Relaxed structures from a DFT study of TiBr adsorbed on Si-terminated C54-TiSi2(111) precovered with 8.8 Si per nm²

They can include metastable forms and reference structures, such as a clean host or a free molecule. Learned potentials proposed many of the starting structures, and made any amorphous part.

A slab (BrSi60Ti25), relaxed in rev-vdW-DF2 with the first 30 atoms held:
86
Lattice="11.8869 0 0 -3.2621 11.4608 0 0 0 25" pbc="T T F"
Si 0.07 2.651 6
Si 6.014 2.651 6
Si 2.945 6.471 6
Si 8.889 6.471 6
Si -0.123 10.292 6
Si 5.82 10.292 6
Si 3.042 1.896 6.934
Si 8.986 1.896 6.934
Si -0.026 5.716 6.934
Si 5.917 5.716 6.934
Si 2.849 9.536 6.934
Si 8.792 9.536 6.934
Ti 5.072 0.384 7.256
Ti 11.016 0.384 7.256
Ti 2.004 4.204 7.256
Ti 7.947 4.204 7.256
Ti -1.065 8.024 7.256
Ti 4.879 8.024 7.256
Ti -0.968 3.448 8.19
Ti 4.975 3.448 8.19
Ti 1.907 7.269 8.19
Ti 7.85 7.269 8.19
Ti -1.162 11.089 8.19
Ti 4.782 11.089 8.19
Si 1.062 1.936 8.512
Si 7.005 1.936 8.512
Si 3.937 5.757 8.512
Si 9.88 5.757 8.512
Si 0.868 9.577 8.512
Si 6.812 9.577 8.512
Si 4.024 1.187 9.423
Si 9.953 1.176 9.423
Si 0.945 5.002 9.427
Si 6.898 5.011 9.426
Si -2.115 8.819 9.437
Si 3.805 8.815 9.432
Si 2.918 3.441 9.703
Si 8.85 3.435 9.696
Si -0.149 7.255 9.72
Si 5.787 7.257 9.692
Si 2.725 11.066 9.703
Si 8.663 11.078 9.691
Si -0.045 2.641 10.669
Si 5.907 2.668 10.672
Si 2.836 6.467 10.711
Si 8.793 6.48 10.686
Si -0.221 10.3 10.692
Si 5.693 10.291 10.679
Ti 2.025 1.156 10.982
Ti 7.95 1.152 10.979
Ti -1.056 4.957 10.975
Ti 4.908 4.983 10.984
Ti 1.826 8.781 11.029
Ti 7.757 8.795 10.967
Ti 4.954 0.435 11.895
Ti 10.861 0.369 11.911
Ti 1.855 4.186 11.942
Ti 7.821 4.213 11.933
Ti 4.755 8.031 11.913
Ti -1.172 8.038 11.965
Si 9.86 2.717 12.151
Si 3.934 2.759 12.175
Si 0.813 6.522 12.213
Si 6.811 6.566 12.163
Si -2.23 10.37 12.153
Si 3.706 10.388 12.226
Si 0.914 1.844 13.152
Si 6.909 1.918 13.192
Si 3.884 5.766 13.186
Si 9.879 5.787 13.229
Si 6.722 9.563 13.169
Si 0.916 9.85 13.229
Si 8.804 0.436 13.541
Si -0.246 4.153 13.527
Si 8.584 8.079 13.54
Si 2.894 0.505 13.57
Si 5.745 4.264 13.554
Si 2.894 8.075 13.64
Si 10.747 1.94 14.349
Si 1.731 5.55 14.28
Si 7.73 5.797 14.319
Si -1.358 9.596 14.294
Si 4.823 2.008 14.363
Si 4.7 9.64 14.403
Ti 0.597 7.848 14.626
Br 0.682 8.011 16.992

A slab (BrSi60Ti25), relaxed in rev-vdW-DF2 with the first 30 atoms held:
86
Lattice="11.8869 0 0 -3.2621 11.4608 0 0 0 25" pbc="T T F"
Si 0.07 2.651 6
Si 6.014 2.651 6
Si 2.945 6.471 6
Si 8.889 6.471 6
Si -0.123 10.292 6
Si 5.82 10.292 6
Si 3.042 1.896 6.934
Si 8.986 1.896 6.934
Si -0.026 5.716 6.934
Si 5.917 5.716 6.934
Si 2.849 9.536 6.934
Si 8.792 9.536 6.934
Ti 5.072 0.384 7.256
Ti 11.016 0.384 7.256
Ti 2.004 4.204 7.256
Ti 7.947 4.204 7.256
Ti -1.065 8.024 7.256
Ti 4.879 8.024 7.256
Ti -0.968 3.448 8.19
Ti 4.975 3.448 8.19
Ti 1.907 7.269 8.19
Ti 7.85 7.269 8.19
Ti -1.162 11.089 8.19
Ti 4.782 11.089 8.19
Si 1.062 1.936 8.512
Si 7.005 1.936 8.512
Si 3.937 5.757 8.512
Si 9.88 5.757 8.512
Si 0.868 9.577 8.512
Si 6.812 9.577 8.512
Si 4.023 1.191 9.426
Si 9.957 1.182 9.427
Si 0.931 4.995 9.432
Si 6.897 4.999 9.437
Si -2.113 8.828 9.423
Si 3.816 8.816 9.423
Si 2.913 3.437 9.692
Si 8.863 3.435 9.72
Si -0.15 7.246 9.703
Si 5.788 7.258 9.691
Si 2.713 11.076 9.696
Si 8.668 11.081 9.703
Si -0.039 2.647 10.71
Si 5.918 2.659 10.687
Si 2.818 6.471 10.68
Si 8.791 6.48 10.691
Si -0.23 10.308 10.672
Si 5.705 10.282 10.669
Ti 7.956 1.137 10.975
Ti 2.033 1.163 10.984
Ti -1.05 4.961 11.029
Ti 4.882 4.975 10.967
Ti 1.813 8.792 10.979
Ti 7.775 8.797 10.981
Ti 4.946 0.393 11.933
Ti 10.867 0.366 11.942
Ti 1.881 4.21 11.913
Ti 4.725 8.01 11.911
Ti -1.183 8.076 11.895
Ti 7.84 4.217 11.965
Si 3.937 2.745 12.163
Si 9.826 2.701 12.213
Si 6.782 6.549 12.154
Si 0.83 6.567 12.227
Si -2.204 10.4 12.176
Si 3.723 10.357 12.151
Si 1.009 1.946 13.186
Si 7.005 1.967 13.229
Si 3.847 5.742 13.17
Si 9.928 6.031 13.229
Si 6.665 9.485 13.152
Si 0.771 9.558 13.192
Si 8.766 0.333 13.527
Si 5.709 4.259 13.54
Si 2.667 8.077 13.541
Si 2.87 0.444 13.555
Si 0.019 4.255 13.638
Si 8.643 8.146 13.57
Si 10.743 1.731 14.281
Si 4.856 1.977 14.319
Si 7.655 5.775 14.294
Si 4.61 9.581 14.349
Si 1.825 5.82 14.404
Si -1.314 9.648 14.363
Ti 9.61 4.03 14.627
Br 9.705 4.2 16.992
